Relaxed structures from a DFT study of SiH2Cl adsorbed on Si-terminated C54-TiSi2(111) precovered with 17.6 Ti per nm²

They can include metastable forms and reference structures, such as a clean host or a free molecule. Learned potentials proposed many of the starting structures, and made any amorphous part.

A slab (ClH2Si49Ti48, net moment 2.6 μB), relaxed in rev-vdW-DF2 with the first 30 atoms held:
100
Lattice="11.8869 0 0 -3.2621 11.4608 0 0 0 25" pbc="T T F"
Si 0.07 2.651 6
Si 6.014 2.651 6
Si 2.945 6.471 6
Si 8.889 6.471 6
Si -0.123 10.292 6
Si 5.82 10.292 6
Si 3.042 1.896 6.934
Si 8.986 1.896 6.934
Si -0.026 5.716 6.934
Si 5.917 5.716 6.934
Si 2.849 9.536 6.934
Si 8.792 9.536 6.934
Ti 5.072 0.384 7.256
Ti 11.016 0.384 7.256
Ti 2.004 4.204 7.256
Ti 7.947 4.204 7.256
Ti -1.065 8.024 7.256
Ti 4.879 8.024 7.256
Ti -0.968 3.448 8.19
Ti 4.975 3.448 8.19
Ti 1.907 7.269 8.19
Ti 7.85 7.269 8.19
Ti -1.162 11.089 8.19
Ti 4.782 11.089 8.19
Si 1.062 1.936 8.512
Si 7.005 1.936 8.512
Si 3.937 5.757 8.512
Si 9.88 5.757 8.512
Si 0.868 9.577 8.512
Si 6.812 9.577 8.512
Si 4.021 1.171 9.435
Si 9.966 1.171 9.431
Si 0.952 4.995 9.428
Si 6.897 4.995 9.431
Si -2.112 8.815 9.434
Si 3.828 8.817 9.433
Si 2.956 3.417 9.715
Si 8.896 3.417 9.713
Si -0.115 7.242 9.716
Si 5.831 7.241 9.717
Si 2.758 11.062 9.721
Si 8.708 11.061 9.721
Si -0.084 2.701 10.725
Si 5.868 2.703 10.726
Si 2.798 6.519 10.72
Si 8.74 6.527 10.723
Si -0.275 10.348 10.747
Si 5.674 10.342 10.727
Ti 1.969 1.217 11.02
Ti 7.913 1.208 11.009
Ti -1.105 5.03 11.002
Ti 4.843 5.029 11.013
Ti 1.774 8.85 11.021
Ti 7.725 8.856 11.016
Ti 1.854 4.182 11.84
Ti 7.811 4.192 11.848
Ti 4.935 0.364 11.867
Ti 10.878 0.367 11.856
Ti -1.202 8.007 11.859
Ti 4.737 8.003 11.853
Si 9.941 2.71 12.344
Si 0.937 6.53 12.338
Si 6.89 6.54 12.348
Si 4.021 2.732 12.358
Si -2.121 10.355 12.389
Si 3.814 10.352 12.353
Si 0.642 2.086 13.319
Si 6.615 2.084 13.277
Si 3.528 5.879 13.292
Si 9.471 5.921 13.283
Si 0.469 9.739 13.34
Si 6.411 9.718 13.284
Ti 2.793 0.696 13.618
Ti 8.734 0.664 13.616
Ti -0.303 4.496 13.588
Ti 5.685 4.501 13.626
Ti 2.594 8.299 13.606
Ti 8.541 8.312 13.643
Ti 2.558 3.568 14.338
Ti 8.522 3.588 14.32
Ti -0.473 7.406 14.305
Ti 5.458 7.405 14.308
Ti 2.415 11.2 14.34
Ti 8.302 11.229 14.328
Ti 4.695 2.211 14.968
Ti 10.553 2.222 14.963
Ti 1.554 6.008 14.953
Ti 7.502 6.032 14.959
Ti 4.449 9.836 14.961
Ti -1.469 9.882 15.021
Ti 7.411 1.414 15.703
Ti 10.268 5.239 15.688
Ti 7.203 9.043 15.704
Ti 1.4 1.396 15.777
Ti 4.26 5.26 15.752
Ti 1.235 9.026 15.783
Si 3.09 3.116 16.846
H 4.548 2.395 16.927
Cl -0.48 9.901 17.264
H 3.644 4.388 17.588

A slab (ClH2Si49Ti48, net moment 1.8 μB), relaxed in rev-vdW-DF2 with the first 30 atoms held:
100
Lattice="11.8869 0 0 -3.2621 11.4608 0 0 0 25" pbc="T T F"
Si 0.07 2.651 6
Si 6.014 2.651 6
Si 2.945 6.471 6
Si 8.889 6.471 6
Si -0.123 10.292 6
Si 5.82 10.292 6
Si 3.042 1.896 6.934
Si 8.986 1.896 6.934
Si -0.026 5.716 6.934
Si 5.917 5.716 6.934
Si 2.849 9.536 6.934
Si 8.792 9.536 6.934
Ti 5.072 0.384 7.256
Ti 11.016 0.384 7.256
Ti 2.004 4.204 7.256
Ti 7.947 4.204 7.256
Ti -1.065 8.024 7.256
Ti 4.879 8.024 7.256
Ti -0.968 3.448 8.19
Ti 4.975 3.448 8.19
Ti 1.907 7.269 8.19
Ti 7.85 7.269 8.19
Ti -1.162 11.089 8.19
Ti 4.782 11.089 8.19
Si 1.062 1.936 8.512
Si 7.005 1.936 8.512
Si 3.937 5.757 8.512
Si 9.88 5.757 8.512
Si 0.868 9.577 8.512
Si 6.812 9.577 8.512
Si 4.021 1.175 9.429
Si 9.973 1.17 9.443
Si 0.953 4.992 9.434
Si 6.897 4.994 9.433
Si -2.114 8.813 9.426
Si 3.836 8.814 9.436
Si 2.951 3.42 9.715
Si 8.9 3.415 9.722
Si -0.112 7.238 9.711
Si 5.823 7.24 9.717
Si 2.763 11.056 9.711
Si 8.703 11.057 9.719
Si 5.863 2.709 10.725
Si 2.803 6.533 10.726
Si 8.734 6.509 10.72
Si -0.277 10.337 10.717
Si 5.677 10.356 10.745
Si -0.088 2.704 10.753
Ti 1.961 1.207 11.01
Ti 7.906 1.219 11.004
Ti -1.104 5.027 11.016
Ti 4.839 5.033 11.005
Ti 7.716 8.837 10.996
Ti 1.779 8.856 11.005
Ti 4.929 0.369 11.839
Ti -1.207 7.992 11.846
Ti 10.897 0.367 11.87
Ti 1.871 4.191 11.855
Ti 7.803 4.179 11.857
Ti 4.751 8.013 11.871
Si 3.995 2.706 12.334
Si 0.955 6.548 12.345
Si 6.871 6.53 12.344
Si -2.136 10.328 12.336
Si 9.967 2.724 12.436
Si 3.81 10.362 12.363
Si 6.576 2.077 13.299
Si 3.544 5.934 13.3
Si 9.459 5.867 13.28
Si 0.458 9.706 13.253
Si 6.443 9.761 13.297
Si 0.653 2.105 13.361
Ti 2.767 0.662 13.57
Ti 8.718 0.685 13.575
Ti -0.27 4.53 13.605
Ti 5.64 4.486 13.592
Ti 2.591 8.32 13.617
Ti 8.533 8.302 13.593
Ti 2.602 3.586 14.314
Ti -0.513 7.395 14.302
Ti 2.32 11.221 14.312
Ti 8.446 3.562 14.392
Ti 5.48 7.386 14.378
Ti 8.411 11.204 14.384
Ti 4.602 2.192 14.945
Ti 1.561 6.036 14.947
Ti 7.513 6.009 14.941
Ti -1.451 9.833 14.943
Ti 4.48 9.878 14.973
Ti 10.642 2.26 15.117
Ti 4.342 5.194 15.7
Ti 10.242 5.238 15.715
Ti 1.265 9.032 15.689
Ti 7.358 1.286 15.751
Ti 1.477 1.446 15.774
Ti 7.28 9.065 15.769
Si 9.587 0.007 15.988
H 9.394 3.502 16.033
H 5.447 8.472 15.951
Cl -0.01 2.47 17.34

A slab (ClH2Si49Ti48, net moment 3.7 μB), relaxed in rev-vdW-DF2 with the first 30 atoms held:
100
Lattice="11.8869 0 0 -3.2621 11.4608 0 0 0 25" pbc="T T F"
Si 0.07 2.651 6
Si 6.014 2.651 6
Si 2.945 6.471 6
Si 8.889 6.471 6
Si -0.123 10.292 6
Si 5.82 10.292 6
Si 3.042 1.896 6.934
Si 8.986 1.896 6.934
Si -0.026 5.716 6.934
Si 5.917 5.716 6.934
Si 2.849 9.536 6.934
Si 8.792 9.536 6.934
Ti 5.072 0.384 7.256
Ti 11.016 0.384 7.256
Ti 2.004 4.204 7.256
Ti 7.947 4.204 7.256
Ti -1.065 8.024 7.256
Ti 4.879 8.024 7.256
Ti -0.968 3.448 8.19
Ti 4.975 3.448 8.19
Ti 1.907 7.269 8.19
Ti 7.85 7.269 8.19
Ti -1.162 11.089 8.19
Ti 4.782 11.089 8.19
Si 1.062 1.936 8.512
Si 7.005 1.936 8.512
Si 3.937 5.757 8.512
Si 9.88 5.757 8.512
Si 0.868 9.577 8.512
Si 6.812 9.577 8.512
Si 4.023 1.174 9.433
Si 9.962 1.175 9.433
Si 0.955 4.995 9.431
Si 6.896 4.991 9.436
Si -2.114 8.812 9.432
Si 3.829 8.812 9.43
Si 2.957 3.419 9.72
Si 8.897 3.421 9.725
Si -0.113 7.24 9.72
Si 5.831 7.237 9.715
Si 2.76 11.054 9.709
Si 8.704 11.059 9.714
Si -0.079 2.707 10.721
Si 5.86 2.702 10.742
Si 2.797 6.524 10.729
Si 8.745 6.521 10.732
Si -0.271 10.346 10.724
Si 5.683 10.346 10.716
Ti 1.965 1.211 11.006
Ti 7.901 1.205 11.014
Ti -1.095 5.035 11.015
Ti 4.842 5.029 11.02
Ti 7.721 8.845 11.007
Ti 1.775 8.852 11.016
Ti 4.933 0.373 11.836
Ti 10.883 0.375 11.853
Ti 1.863 4.194 11.853
Ti 7.806 4.179 11.869
Ti -1.198 8.011 11.861
Ti 4.749 7.996 11.855
Si 3.828 10.335 12.308
Si -2.132 10.354 12.345
Si 4 2.704 12.37
Si 9.956 2.726 12.352
Si 0.946 6.547 12.364
Si 6.89 6.529 12.354
Si 0.667 2.095 13.282
Si 3.537 5.918 13.295
Si 9.49 5.919 13.296
Si 0.477 9.747 13.301
Si 6.418 9.719 13.271
Si 6.626 2.104 13.362
Ti 2.781 0.672 13.623
Ti 8.759 0.662 13.612
Ti -0.268 4.505 13.629
Ti 5.66 4.497 13.638
Ti 2.604 8.318 13.639
Ti 8.54 8.312 13.621
Ti 2.563 3.61 14.318
Ti 8.572 3.6 14.349
Ti -0.47 7.421 14.341
Ti 5.471 7.397 14.324
Ti 2.468 11.201 14.283
Ti 8.335 11.229 14.319
Ti -1.54 9.841 14.95
Ti 4.598 2.164 15.047
Ti 10.602 2.22 14.956
Ti 7.52 6.035 14.967
Ti 1.585 6.072 14.976
Ti 4.462 9.836 14.957
Ti 1.479 1.434 15.705
Ti 4.333 5.216 15.702
Ti 10.294 5.246 15.709
Ti 7.186 9.078 15.695
Ti 7.542 1.319 15.771
Ti 1.165 9.251 15.792
Si 5.354 0.26 16.62
H 4.28 1.442 16.926
H 6.508 0.706 17.584
Cl 1.071 10.135 18.084

A slab (Si48Ti48, net moment 4.7 μB), relaxed in rev-vdW-DF2 with the first 30 atoms held:
96
Lattice="11.8869 0 0 -3.2621 11.4608 0 0 0 25" pbc="T T F"
Si 0.07 2.651 6
Si 6.014 2.651 6
Si 2.945 6.471 6
Si 8.889 6.471 6
Si -0.123 10.292 6
Si 5.82 10.292 6
Si 3.042 1.896 6.934
Si 8.986 1.896 6.934
Si -0.026 5.716 6.934
Si 5.917 5.716 6.934
Si 2.849 9.536 6.934
Si 8.792 9.536 6.934
Ti 5.072 0.384 7.256
Ti 11.016 0.384 7.256
Ti 2.004 4.204 7.256
Ti 7.947 4.204 7.256
Ti -1.065 8.024 7.256
Ti 4.879 8.024 7.256
Ti -0.968 3.448 8.19
Ti 4.975 3.448 8.19
Ti 1.907 7.269 8.19
Ti 7.85 7.269 8.19
Ti -1.162 11.089 8.19
Ti 4.782 11.089 8.19
Si 1.062 1.936 8.512
Si 7.005 1.936 8.512
Si 3.937 5.757 8.512
Si 9.88 5.757 8.512
Si 0.868 9.577 8.512
Si 6.812 9.577 8.512
Si 4.022 1.173 9.432
Si 9.966 1.173 9.432
Si 0.954 4.993 9.432
Si 6.897 4.993 9.432
Si -2.115 8.813 9.432
Si 3.829 8.813 9.432
Si 2.955 3.419 9.718
Si 8.898 3.419 9.718
Si -0.114 7.239 9.718
Si 5.83 7.239 9.718
Si 2.761 11.059 9.717
Si 8.705 11.059 9.718
Si -0.076 2.703 10.727
Si 5.867 2.703 10.726
Si 2.799 6.523 10.727
Si 8.743 6.524 10.727
Si -0.269 10.345 10.728
Si 5.674 10.343 10.728
Ti 1.969 1.209 11.011
Ti 7.912 1.209 11.011
Ti -1.1 5.029 11.011
Ti 4.844 5.029 11.011
Ti 1.775 8.85 11.011
Ti 7.719 8.85 11.011
Ti 4.935 0.366 11.856
Ti 10.878 0.365 11.856
Ti 1.866 4.186 11.857
Ti 7.81 4.186 11.856
Ti -1.202 8.007 11.856
Ti 4.741 8.005 11.857
Si 0.939 6.532 12.35
Si 4.008 2.712 12.351
Si 9.951 2.712 12.35
Si 6.884 6.533 12.351
Si -2.129 10.354 12.351
Si 3.813 10.351 12.35
Si 0.662 2.088 13.289
Si 6.606 2.089 13.289
Si 3.538 5.908 13.289
Si 9.481 5.909 13.289
Si 0.47 9.73 13.29
Si 6.412 9.728 13.29
Ti 2.789 0.671 13.622
Ti 8.732 0.67 13.622
Ti -0.279 4.491 13.622
Ti 5.665 4.491 13.623
Ti 2.595 8.311 13.622
Ti 8.541 8.311 13.622
Ti 2.591 3.582 14.328
Ti 8.536 3.583 14.326
Ti -0.477 7.403 14.326
Ti 5.466 7.402 14.327
Ti 2.398 11.222 14.327
Ti 8.34 11.222 14.327
Ti 4.639 2.206 14.961
Ti 10.583 2.207 14.96
Ti 1.571 6.026 14.96
Ti 7.515 6.027 14.961
Ti -1.498 9.847 14.961
Ti 4.444 9.845 14.96
Ti 1.457 1.409 15.703
Ti 7.403 1.41 15.702
Ti 4.336 5.231 15.702
Ti 10.278 5.232 15.702
Ti 7.208 9.05 15.702
Ti 1.267 9.052 15.702
